Relaxed structures from a DFT study of a regular Hf-O bond near the interface of monoclinic HfO2(001) on amorphous SiO2

They can include metastable forms and reference structures, such as a clean host or a free molecule. Learned potentials proposed many of the starting structures, and made any amorphous part.

A reaction's end (H2Hf50O179Si39), relaxed in HSE06:
270
Lattice="11.4649 0 0 0.1224 11.5557 0 0 0 26.6217" pbc="T T T"
O 0.52 4.069 0.038
O 10.49 1.822 0.09
O 2.875 8.63 0.08
O 7.934 8.846 0.094
O 3.443 11.31 0.078
O 1.172 6.722 0.199
O 6.133 4.138 0.282
O 2.767 2.285 0.491
O 9.642 5.278 0.531
O 0.584 9.296 0.494
O 7.448 0.255 0.598
O 5.451 7.011 0.723
Hf 5.679 11.404 0.669
Hf 3.546 6.773 0.935
Hf 9.991 9.009 0.959
Hf 0.774 2.22 1.209
Hf 7.736 4.482 1.218
Hf 9.112 0.786 1.391
Hf 4.711 3.183 1.375
Hf 2.397 10.088 1.54
Hf 0.125 5.573 1.577
O 3.609 4.896 1.748
Hf 6.811 7.986 1.654
O 1.187 0.304 1.765
O 8.3 2.683 1.79
O 5.839 9.723 1.865
O 10.626 7.345 1.987
O 5.459 1.438 2.343
O 7.732 6.157 2.434
O 10.117 10.683 2.381
O 0.901 3.761 2.529
O 3.273 8.343 2.552
O 10.812 1.734 2.723
O 8.607 8.658 2.688
O 6.29 4.007 2.796
O 1.667 6.255 2.818
O 3.846 10.951 2.769
O 3.529 2.838 3.206
O 10.324 5.106 3.218
O 8.13 0.55 3.258
O 1.238 9.725 3.255
O 5.867 7.567 3.455
Hf 0.328 11.546 3.64
Hf 7.135 2.284 3.666
Hf 2.611 4.604 3.686
Hf 9.484 6.958 3.684
Hf 4.823 9.337 3.729
Hf 3.961 1.042 4.016
Hf 10.851 3.341 4.145
Hf 6.302 5.678 4.147
Hf 1.759 7.919 4.12
Hf 8.656 10.29 4.074
O 1.929 0.774 4.397
O 6.644 10.014 4.434
O 8.848 3.024 4.489
O 4.311 5.361 4.471
O 11.218 7.541 4.548
O 5.852 1.31 5.013
O 10.534 10.54 5.028
O 1.3 3.624 5.089
O 8.203 5.92 5.085
O 3.634 8.24 5.145
O 11.148 1.451 5.321
O 8.941 8.38 5.319
O 4.369 10.709 5.331
O 6.595 3.771 5.355
O 2.066 6.064 5.411
O 3.587 2.04 5.883
O 10.493 4.37 5.94
O 1.351 8.961 5.902
O 8.269 11.297 5.889
O 5.937 6.602 5.994
Hf 1.588 1.723 6.27
Hf 8.474 4.04 6.322
Hf 10.837 8.606 6.313
Hf 6.272 10.952 6.268
Hf 3.925 6.345 6.365
Hf 9.892 0.397 6.696
Hf 5.31 2.751 6.701
Hf 7.682 7.345 6.744
Hf 3.093 9.636 6.734
Hf 0.773 5.043 6.781
O 2.134 11.432 7.031
O 8.974 2.219 7.114
O 6.712 9.132 7.085
O 4.387 4.537 7.152
O 11.321 6.845 7.217
O 6.191 1.034 7.636
O 10.873 10.259 7.629
O 1.649 3.326 7.701
O 8.56 5.653 7.727
O 3.987 7.941 7.76
O 0.096 1.27 7.932
O 7.017 3.587 7.945
O 9.332 8.185 7.947
O 4.77 10.504 7.912
O 2.453 5.888 8.049
O 8.79 0.048 8.482
O 4.273 2.425 8.523
O 2.002 9.282 8.498
O 11.153 4.676 8.585
O 6.618 7.018 8.575
Hf 7.882 1.834 8.852
Hf 5.649 8.79 8.917
Hf 1.077 11.09 8.857
Hf 3.364 4.221 9.005
Hf 10.222 6.503 9.024
Hf 4.671 0.582 9.259
Hf 0.186 2.879 9.333
Hf 9.36 9.773 9.337
Hf 7.099 5.223 9.385
Hf 2.486 7.52 9.469
O 2.683 0.255 9.66
O 7.369 9.484 9.749
O 9.64 2.387 9.841
O 5.11 4.857 9.897
O 0.535 7.025 9.91
O 6.548 0.827 10.232
O 11.235 10.136 10.185
O 2.011 3.208 10.303
O 9.025 5.255 10.313
O 4.429 7.753 10.414
O 0.45 0.991 10.535
O 7.334 3.247 10.489
O 5.11 10.239 10.486
O 9.705 7.946 10.551
O 2.861 5.627 10.683
O 4.288 1.629 11.047
O 2.049 8.821 11.082
O 8.938 10.953 11.106
O 11.237 3.866 11.238
O 6.813 6.191 11.201
Hf 9.239 3.573 11.441
Hf 2.287 1.23 11.513
Hf 11.484 8.219 11.64
Hf 7.02 10.491 11.557
Hf 4.816 5.974 11.716
Hf 6.08 2.224 11.75
Hf 10.733 11.494 11.806
Hf 3.778 9.485 11.863
Hf 1.544 4.632 12.023
O 2.97 11.162 12.343
O 4.969 3.857 12.49
O 7.535 8.854 12.494
O 1.34 6.873 12.59
Hf 8.044 7.046 12.678
O 10.962 9.792 12.69
O 7.153 0.699 12.829
O 9.601 1.629 12.754
O 2.503 2.911 12.844
O 7.6 3.091 13.026
O 10.296 6.944 13.038
O 3.842 7.818 13.031
O 5.419 10.528 13.047
O 0.644 0.659 13.138
O 9.217 4.816 13.324
O 3.209 5.43 13.305
O 6.113 6.37 13.389
Si 3.959 3.111 13.54
O 4.738 1.606 13.587
Si 8.218 1.691 13.593
O 0.374 4.769 13.633
Si 2.613 6.914 13.588
H 8.55 4.369 13.869
Si 10.559 5.627 14.004
Si 4.995 0.057 14.205
H 5.86 6.57 14.292
O 1.54 9.842 14.285
Si 0.793 11.311 14.463
O 8.301 6.971 14.666
O 10.744 11.062 15.044
O 3.854 3.511 15.06
O 2.183 7.405 15.079
O 3.897 11.053 15.06
O 8.17 1.692 15.219
O 6.112 0.255 15.35
O 10.434 5.455 15.613
Si 1.557 8.821 15.553
O 1.492 0.427 15.711
O 8.921 9.25 15.874
O 11.479 8.706 16.015
Si 8.349 7.733 16.051
Si 10.371 9.9 16.114
Si 6.868 1.388 16.195
Si 2.877 11.135 16.29
O 5.985 2.746 16.403
Si 4.586 3.582 16.481
O 6.846 7.764 16.608
O 2.433 9.61 16.677
O 4.771 5.162 16.762
Si 10.388 5.889 17.176
O 9.209 6.987 17.22
O 3.405 0.33 17.549
O 3.538 2.97 17.534
O 0.343 6.535 17.577
O 10.441 10.569 17.564
O 7.21 0.793 17.657
O 4.6 7.71 17.717
Si 6.092 8.344 17.895
O 6.336 9.927 17.869
Si 4.287 6.132 17.97
O 10.143 4.72 18.309
O 2.738 5.944 18.291
Si 3.094 1.682 18.388
Si 7.072 11.109 18.695
O 1.529 1.689 18.756
Si 1.315 6.41 18.853
Si 10.136 10.69 19.131
O 5.163 5.633 19.225
O 6.644 7.806 19.328
O 8.521 10.725 19.327
O 1.429 7.817 19.607
O 10.742 0.468 19.656
O 4.02 1.706 19.692
Si 10.804 4.45 19.8
O 0.705 5.312 19.864
O 10.81 9.442 19.918
O 6.011 11.398 19.873
Si 0.458 1.52 19.965
O 11.162 2.921 20.105
Si 6.205 6.469 20.117
O 7.476 5.54 20.389
Si 0.794 8.986 20.495
O 1.867 10.207 20.477
Si 4.881 0.791 20.695
O 9.85 4.89 21.028
O 1.29 1.063 21.297
O 5.906 1.734 21.495
O 5.445 6.815 21.507
O 3.761 0 21.593
Si 8.377 5.044 21.63
Si 2.275 11.272 21.642
O 5.241 4.191 21.977
O 0.609 8.51 22.033
O 7.771 3.623 22.184
Si 6.274 3.012 22.382
Si 5.026 5.681 22.579
O 8.322 6.2 22.779
O 3.529 5.803 23.096
O 1.78 10.606 23.055
Si 0.786 9.338 23.41
O 6.05 2.471 23.899
O 5.993 5.806 23.867
O 10.81 9.82 23.93
Si 7.37 6.595 24.044
O 10.119 0.689 24.317
O 1.672 4.686 24.343
O 7.075 8.154 24.274
O 11.231 2.964 24.402
Si 3.188 5.157 24.55
O 8.295 10.373 24.461
O 3.521 1.408 24.571
O 1.342 8.386 24.586
O 10.663 5.465 24.752
Si 9.814 10.747 24.78
Si 4.789 2.416 24.887
O 4.104 3.865 24.905
Si 0.306 4.342 25.055
Si 11.086 1.593 25.194
Si 7.27 9.416 25.286
O 8.105 6.019 25.374
O 1.121 1.052 25.656
O 3.433 6.197 25.699
O 5.946 10.215 25.691
Si 9.668 6.194 25.788
Si 2.755 1.077 25.965
O 10.129 7.7 25.996
Si 1.379 8.2 26.185
O 5.192 1.817 26.355
O 9.971 10.746 26.396
